Relaxed structures from a DFT study of In on W's site at the 1/2⟨111⟩ edge dislocation in W (Im-3m)

They can include metastable forms and reference structures, such as a clean host or a free molecule. Learned potentials proposed many of the starting structures, and made any amorphous part.

The defect in the dipole's cell (InW608), relaxed in PBEsol with the first 428 atoms held:
609
Lattice="39.8148 0 0 0.4843 31.2347 -2.5757 0 0 7.7272" pbc="T T T"
W 0.711 15.689 -1.291
W 3.355 15.82 -1.294
W 16.659 15.759 -1.286
W 6.01 15.929 -1.294
W 14.012 15.882 -1.284
W 8.679 15.984 -1.291
W 11.351 15.967 -1.287
W 0.592 20.234 -1.29
W 3.272 20.339 -1.292
W 16.762 20.297 -1.286
W 5.967 20.417 -1.292
W 11.377 20.444 -1.288
W 14.076 20.389 -1.286
W 8.672 20.455 -1.29
W 0.388 24.712 -1.285
W 3.152 24.807 -1.289
W 16.925 24.777 -1.291
W 5.909 24.88 -1.291
W 8.663 24.918 -1.29
W 11.415 24.911 -1.289
W 14.168 24.861 -1.289
W 22.781 28.905 -1.29
W 19.92 29.047 -1.291
W 37.164 28.962 -1.287
W 40.011 29.091 -1.287
W 3.028 29.21 -1.289
W 17.08 29.177 -1.29
W 5.849 29.31 -1.29
W 14.257 29.289 -1.29
W 8.653 29.368 -1.291
W 11.45 29.361 -1.29
W 5.374 9.097 -0.057
W 7.901 9.272 -0.063
W 0.574 0.068 -0.001
W 17.627 0.074 -0.002
W 3.426 0.197 -0.001
W 14.772 0.211 -0.003
W 6.273 0.311 -0.003
W 11.928 0.324 0
W 9.102 0.365 -0.002
W 26.237 4.12 -0.001
W 29.012 4.095 0
W 31.789 4.123 0.001
W 23.455 4.192 0
W 34.573 4.195 0
W 20.657 4.295 0.002
W 37.372 4.295 -0.003
W 0.37 4.408 -0.006
W 17.84 4.415 0.005
W 3.21 4.536 -0.01
W 14.991 4.553 0.006
W 6.105 4.687 -0.01
W 12.079 4.715 -0.001
W 9.093 4.819 0
W 23.569 8.638 -0.002
W 26.292 8.576 -0.002
W 29.019 8.553 -0.001
W 31.748 8.574 0.001
W 34.474 8.634 0.002
W 20.855 8.729 0.001
W 37.193 8.722 -0.002
W 18.154 8.838 0.008
W 39.901 8.827 -0.008
W 2.76 8.949 -0.023
W 15.489 8.968 0.026
W 10.375 9.293 0.041
W 18.364 13.384 -0.001
W 39.701 13.363 0
W 2.523 13.502 -0.004
W 15.731 13.528 0.002
W 5.157 13.643 -0.005
W 7.801 13.742 -0.004
W 13.098 13.666 0.002
W 10.452 13.753 0
W 2.43 18.047 -0.005
W 5.097 18.148 -0.005
W 15.82 18.071 0.002
W 7.779 18.21 -0.003
W 10.468 18.217 0
W 13.151 18.166 0.002
W 2.308 22.552 -0.002
W 5.031 22.632 -0.004
W 15.933 22.578 -0.001
W 7.758 22.681 -0.003
W 10.486 22.687 -0.001
W 13.212 22.651 0
W 18.875 26.91 -0.005
W 39.164 26.873 0.003
W 2.158 26.983 0
W 16.072 27.02 -0.002
W 4.952 27.076 -0.002
W 7.733 27.134 -0.003
W 10.508 27.145 -0.002
W 13.285 27.104 -0.001
W 27.611 30.897 -0.001
W 30.434 30.887 0.001
W 24.773 30.992 0
W 33.269 30.965 0
W 21.919 31.124 0
W 36.119 31.087 -0.002
W 38.972 31.217 -0.001
W 12.895 9.13 0.063
W 7.845 6.914 1.249
W 25.276 1.925 1.288
W 28.078 1.872 1.288
W 30.875 1.887 1.288
W 22.458 2.027 1.288
W 33.685 1.962 1.288
W 36.509 2.071 1.286
W 19.623 2.152 1.289
W 39.346 2.193 1.285
W 2.385 2.325 1.284
W 16.77 2.29 1.288
W 13.895 2.44 1.286
W 5.261 2.468 1.286
W 8.141 2.579 1.282
W 11.014 2.568 1.288
W 28.098 6.325 1.287
W 30.85 6.332 1.288
W 22.591 6.436 1.289
W 25.346 6.362 1.287
W 33.605 6.383 1.288
W 19.829 6.534 1.292
W 36.365 6.465 1.286
W 17.058 6.646 1.3
W 39.13 6.564 1.281
W 2.091 6.674 1.271
W 4.908 6.789 1.259
W 14.248 6.765 1.31
W 11.331 6.902 1.325
W 36.219 10.936 1.29
W 20.054 11.022 1.287
W 38.894 11.047 1.287
W 17.401 11.149 1.293
W 1.731 11.175 1.279
W 4.355 11.326 1.27
W 14.775 11.3 1.302
W 6.958 11.479 1.267
W 9.565 11.543 1.288
W 12.173 11.461 1.306
W 1.592 15.734 1.284
W 17.539 15.714 1.289
W 14.896 15.844 1.292
W 4.239 15.86 1.281
W 12.24 15.945 1.29
W 6.899 15.955 1.283
W 9.57 15.986 1.287
W 1.483 20.271 1.284
W 17.653 20.261 1.288
W 4.169 20.369 1.283
W 6.868 20.435 1.285
W 12.278 20.431 1.289
W 14.973 20.361 1.29
W 9.574 20.457 1.287
W 1.309 24.746 1.289
W 17.845 24.745 1.283
W 4.072 24.835 1.286
W 15.086 24.836 1.286
W 6.828 24.898 1.285
W 9.58 24.921 1.286
W 12.332 24.899 1.287
W 35.253 28.87 1.289
W 20.871 29.001 1.285
W 38.115 29.006 1.289
W 1.141 29.131 1.288
W 18.025 29.135 1.285
W 3.97 29.246 1.286
W 6.786 29.336 1.285
W 12.383 29.343 1.285
W 15.196 29.255 1.286
W 9.586 29.374 1.285
W 3.644 8.994 2.544
W 6.228 9.16 2.504
W 8.746 9.3 2.54
W 18.579 0.028 2.575
W 1.525 0.112 2.575
W 4.377 0.238 2.574
W 15.724 0.166 2.573
W 7.218 0.338 2.571
W 12.874 0.291 2.574
W 10.042 0.362 2.574
W 27.163 4.106 2.575
W 29.937 4.099 2.576
W 32.716 4.143 2.576
W 24.384 4.164 2.575
W 35.505 4.226 2.575
W 21.591 4.258 2.577
W 38.308 4.331 2.572
W 1.313 4.449 2.568
W 18.781 4.373 2.579
W 15.946 4.505 2.583
W 4.167 4.583 2.566
W 7.089 4.737 2.574
W 13.058 4.661 2.581
W 10.076 4.81 2.566
W 24.476 8.614 2.573
W 27.2 8.563 2.574
W 29.928 8.555 2.576
W 32.656 8.59 2.577
W 21.758 8.696 2.575
W 35.381 8.661 2.577
W 19.052 8.8 2.581
W 38.098 8.755 2.572
W 0.982 8.865 2.564
W 16.375 8.921 2.593
W 13.754 9.07 2.625
W 11.222 9.255 2.642
W 19.244 13.339 2.574
W 37.936 13.276 2.577
W 0.766 13.408 2.574
W 16.608 13.479 2.577
W 3.401 13.55 2.571
W 13.976 13.623 2.578
W 6.037 13.683 2.571
W 11.336 13.732 2.577
W 8.685 13.758 2.573
W 0.66 17.966 2.572
W 16.705 18.033 2.577
W 3.317 18.084 2.57
W 14.043 18.138 2.578
W 5.99 18.174 2.571
W 8.675 18.219 2.573
W 11.364 18.205 2.576
W 0.498 22.487 2.577
W 16.838 22.548 2.574
W 3.215 22.581 2.572
W 14.12 22.63 2.576
W 5.939 22.653 2.572
W 8.667 22.688 2.573
W 11.395 22.68 2.575
W 19.814 26.871 2.57
W 40.102 26.911 2.577
W 3.09 27.016 2.574
W 17.005 26.986 2.572
W 5.88 27.1 2.573
W 8.658 27.144 2.573
W 11.433 27.137 2.574
W 14.212 27.08 2.574
W 28.553 30.881 2.576
W 31.377 30.904 2.578
W 25.72 30.953 2.575
W 34.218 31.004 2.575
W 22.871 31.078 2.576
W 37.07 31.13 2.574
W 20.015 31.216 2.575
W 3.022 6.712 3.841
W 5.87 6.835 3.829
W 5.223 11.382 3.842
W 7.826 11.514 3.846
W 26.212 1.9 3.864
W 29.01 1.869 3.864
W 31.81 1.906 3.864
W 23.399 1.989 3.863
W 34.625 1.996 3.863
W 20.57 2.109 3.864
W 37.454 2.111 3.861
W 0.48 2.236 3.86
W 17.724 2.243 3.864
W 3.342 2.372 3.86
W 14.856 2.39 3.862
W 6.223 2.512 3.862
W 11.973 2.532 3.86
W 9.099 2.584 3.859
W 26.263 6.345 3.862
W 29.015 6.322 3.863
W 31.768 6.345 3.864
W 23.51 6.408 3.863
W 34.524 6.407 3.863
W 20.75 6.499 3.866
W 37.286 6.497 3.86
W 0.238 6.599 3.854
W 17.984 6.607 3.872
W 15.193 6.724 3.884
W 8.96 6.919 3.85
W 12.319 6.864 3.899
W 20.943 10.983 3.861
W 37.113 10.971 3.865
W 18.283 11.105 3.866
W 39.78 11.088 3.86
W 2.609 11.222 3.852
W 15.648 11.246 3.874
W 13.041 11.413 3.883
W 10.437 11.53 3.874
W 39.646 15.643 3.862
W 18.419 15.668 3.863
W 2.473 15.778 3.858
W 15.778 15.802 3.867
W 5.124 15.897 3.857
W 13.127 15.916 3.867
W 7.788 15.974 3.86
W 10.46 15.981 3.864
W 2.377 20.306 3.859
W 15.868 20.331 3.865
W 5.068 20.395 3.859
W 7.77 20.447 3.861
W 13.178 20.412 3.865
W 10.476 20.453 3.863
W 18.767 24.71 3.857
W 39.28 24.678 3.868
W 2.231 24.778 3.863
W 16.005 24.808 3.861
W 4.99 24.859 3.861
W 7.746 24.911 3.861
W 10.498 24.919 3.862
W 13.25 24.882 3.862
W 36.209 28.917 3.865
W 21.824 28.954 3.861
W 39.063 29.049 3.864
W 18.971 29.092 3.86
W 2.086 29.171 3.863
W 16.137 29.217 3.861
W 4.91 29.28 3.861
W 13.319 29.319 3.861
W 7.72 29.356 3.861
W 10.518 29.371 3.861
W 16.676 0.12 5.149
W 5.325 0.277 5.149
W 13.822 0.253 5.149
W 8.161 0.356 5.148
W 36.438 4.259 5.149
W 39.246 4.369 5.146
W 2.259 4.491 5.142
W 5.133 4.634 5.141
W 11.078 4.768 5.137
W 25.384 8.593 5.149
W 39.001 8.79 5.146
W 1.873 8.905 5.135
W 4.513 9.043 5.108
W 7.064 9.223 5.073
W 20.125 13.295 5.148
W 1.645 13.455 5.149
W 4.278 13.598 5.146
W 6.918 13.717 5.147
W 1.544 18.008 5.147
W 4.206 18.118 5.146
W 6.884 18.195 5.147
W 17.742 22.515 5.148
W 4.122 22.608 5.147
W 6.848 22.669 5.148
W 20.755 26.829 5.144
W 17.939 26.949 5.147
W 6.806 27.119 5.148
W 9.583 27.148 5.149
W 15.141 27.052 5.149
W 39.438 0.025 5.15
W 2.475 0.155 5.151
W 10.984 0.347 5.151
W 25.311 4.14 5.151
W 28.088 4.098 5.151
W 30.863 4.108 5.152
W 22.524 4.224 5.152
W 33.644 4.167 5.151
W 19.72 4.334 5.154
W 16.896 4.459 5.158
W 14.028 4.606 5.156
W 8.095 4.783 5.159
W 28.11 8.556 5.15
W 30.838 8.562 5.152
W 33.565 8.611 5.153
W 22.663 8.666 5.15
W 36.287 8.69 5.151
W 19.952 8.763 5.154
W 17.263 8.878 5.163
W 14.616 9.017 5.187
W 12.057 9.2 5.225
W 9.556 9.3 5.156
W 38.819 13.319 5.152
W 17.486 13.431 5.151
W 14.854 13.577 5.154
W 12.218 13.703 5.154
W 9.568 13.762 5.15
W 17.589 17.992 5.153
W 14.932 18.106 5.154
W 9.572 18.221 5.15
W 12.259 18.189 5.153
W 1.403 22.52 5.151
W 15.027 22.606 5.151
W 9.577 22.69 5.15
W 12.304 22.668 5.151
W 38.225 26.834 5.155
W 1.223 26.947 5.152
W 4.022 27.047 5.15
W 12.358 27.123 5.15
W 26.667 30.92 5.15
W 29.493 30.878 5.151
W 32.322 30.931 5.152
W 23.822 31.034 5.152
W 35.168 31.045 5.15
W 20.968 31.17 5.151
W 38.021 31.173 5.15
W 27.145 1.883 6.44
W 29.943 1.875 6.44
W 32.746 1.932 6.439
W 24.338 1.955 6.439
W 35.567 2.032 6.438
W 21.515 2.067 6.44
W 18.675 2.197 6.44
W 38.399 2.151 6.436
W 1.431 2.28 6.436
W 15.814 2.339 6.439
W 4.301 2.42 6.437
W 12.933 2.49 6.436
W 7.182 2.55 6.436
W 10.057 2.582 6.439
W 27.181 6.332 6.438
W 29.933 6.325 6.439
W 24.428 6.383 6.439
W 32.686 6.362 6.44
W 35.444 6.435 6.438
W 21.671 6.467 6.441
W 38.208 6.53 6.435
W 1.163 6.636 6.426
W 18.907 6.569 6.446
W 3.961 6.749 6.413
W 6.849 6.882 6.393
W 21.835 10.947 6.436
W 38.005 11.008 6.439
W 0.849 11.131 6.433
W 19.167 11.063 6.44
W 16.523 11.196 6.447
W 3.483 11.273 6.424
W 6.089 11.435 6.417
W 8.694 11.537 6.429
W 16.128 6.685 6.456
W 13.293 6.811 6.466
W 10.273 6.922 6.451
W 13.906 11.357 6.457
W 11.304 11.501 6.455
W 19.298 15.621 -1.289
W 27.305 19.747 -1.338
W 32.517 19.806 -1.252
W 24.687 19.889 -1.306
W 22.072 20.048 -1.303
W 35.119 19.969 -1.272
W 37.751 20.111 -1.281
W 19.427 20.181 -1.29
W 28.297 24.346 -1.291
W 25.295 24.435 -1.32
W 34.637 24.497 -1.26
W 22.465 24.561 -1.308
W 37.433 24.606 -1.276
W 19.688 24.675 -1.297
W 28.536 28.664 -1.29
W 31.414 28.694 -1.287
W 25.66 28.756 -1.287
W 34.294 28.821 -1.286
W 29.928 19.706 -1.231
W 31.743 24.353 -1.242
W 26.538 22.052 -0.081
W 26.335 13.049 -0.002
W 29.024 13.021 -0.001
W 31.715 13.042 0.001
W 23.663 13.137 -0.004
W 34.391 13.123 0.002
W 37.053 13.233 0.002
W 21.006 13.252 -0.004
W 26.373 17.536 -0.006
W 29.029 17.471 0
W 31.686 17.52 0.005
W 34.321 17.641 0.005
W 23.741 17.666 -0.007
W 21.11 17.813 -0.003
W 36.954 17.786 0.002
W 18.471 17.948 0
W 39.594 17.922 -0.002
W 29.045 21.966 -0.012
W 23.978 22.229 -0.043
W 34.089 22.199 0.047
W 36.726 22.337 0.017
W 21.332 22.366 -0.016
W 18.644 22.481 -0.005
W 39.411 22.452 0.004
W 27.509 26.49 0.017
W 30.501 26.47 -0.016
W 24.565 26.64 -0.007
W 33.461 26.607 0.009
W 21.698 26.786 -0.01
W 36.338 26.752 0.009
W 31.539 22.023 0.081
W 28.137 19.719 1.227
W 26.275 24.378 1.248
W 25.417 10.831 1.284
W 28.12 10.788 1.287
W 30.826 10.794 1.288
W 33.53 10.845 1.291
W 22.728 10.913 1.284
W 25.473 15.333 1.283
W 28.131 15.255 1.282
W 30.812 15.259 1.287
W 33.474 15.344 1.294
W 22.817 15.44 1.281
W 36.125 15.463 1.292
W 20.178 15.576 1.285
W 38.767 15.597 1.288
W 30.761 19.731 1.334
W 25.549 19.833 1.25
W 33.379 19.859 1.306
W 22.945 19.999 1.272
W 35.992 20.018 1.303
W 20.311 20.139 1.28
W 38.635 20.154 1.289
W 29.626 24.349 1.285
W 32.728 24.405 1.325
W 23.399 24.524 1.262
W 35.575 24.532 1.31
W 20.611 24.637 1.276
W 38.358 24.643 1.296
W 26.62 28.716 1.29
W 29.498 28.662 1.29
W 32.373 28.731 1.287
W 23.738 28.855 1.286
W 27.376 21.974 2.505
W 24.839 22.187 2.515
W 27.231 13.035 2.573
W 29.921 13.022 2.576
W 24.552 13.105 2.572
W 32.607 13.067 2.577
W 21.89 13.211 2.572
W 35.28 13.157 2.578
W 29.929 17.433 2.552
W 27.267 17.528 2.578
W 24.615 17.614 2.564
W 32.57 17.556 2.579
W 35.2 17.691 2.582
W 21.987 17.766 2.572
W 37.834 17.831 2.576
W 19.351 17.903 2.574
W 29.866 22.008 2.586
W 34.958 22.246 2.611
W 22.219 22.321 2.554
W 19.542 22.445 2.567
W 37.618 22.378 2.587
W 28.516 26.441 2.585
W 31.506 26.506 2.578
W 25.532 26.586 2.567
W 22.648 26.74 2.566
W 34.429 26.66 2.584
W 37.283 26.793 2.583
W 32.379 22.079 2.651
W 26.355 19.791 3.833
W 23.805 19.946 3.842
W 27.254 24.347 3.815
W 24.345 24.481 3.836
W 21.536 24.599 3.848
W 26.317 10.812 3.861
W 29.022 10.785 3.863
W 31.728 10.807 3.865
W 23.623 10.882 3.859
W 34.426 10.873 3.867
W 29.027 15.243 3.863
W 26.353 15.292 3.855
W 31.702 15.28 3.871
W 23.7 15.4 3.856
W 34.359 15.38 3.87
W 21.057 15.53 3.86
W 37.006 15.507 3.866
In 29.032 19.693 3.86
W 31.71 19.766 3.894
W 34.26 19.916 3.886
W 21.184 20.096 3.855
W 36.878 20.067 3.872
W 18.542 20.221 3.862
W 39.519 20.194 3.864
W 30.756 24.331 3.906
W 33.687 24.453 3.894
W 36.506 24.569 3.881
W 27.579 28.678 3.862
W 30.455 28.665 3.868
W 24.698 28.805 3.863
W 33.334 28.774 3.864
W 25.444 13.077 5.148
W 22.776 13.172 5.148
W 30.792 17.514 5.148
W 25.491 17.576 5.147
W 22.863 17.717 5.144
W 28.212 22.014 5.126
W 25.696 22.116 5.081
W 23.104 22.276 5.119
W 20.439 22.407 5.141
W 29.502 26.428 5.148
W 26.511 26.533 5.147
W 23.602 26.693 5.143
W 28.128 13.025 5.15
W 30.819 13.03 5.153
W 33.501 13.092 5.154
W 36.168 13.194 5.154
W 28.13 17.439 5.175
W 33.447 17.591 5.161
W 36.077 17.74 5.155
W 20.23 17.858 5.15
W 38.714 17.877 5.152
W 30.697 21.948 5.211
W 33.228 22.156 5.218
W 35.839 22.292 5.175
W 38.514 22.416 5.16
W 32.491 26.557 5.161
W 35.385 26.706 5.161
W 27.218 10.798 6.438
W 29.923 10.787 6.439
W 32.629 10.825 6.442
W 24.518 10.853 6.435
W 35.324 10.902 6.442
W 27.242 15.267 6.439
W 29.923 15.251 6.445
W 32.583 15.317 6.443
W 24.583 15.361 6.432
W 35.243 15.419 6.446
W 21.936 15.484 6.434
W 37.886 15.552 6.441
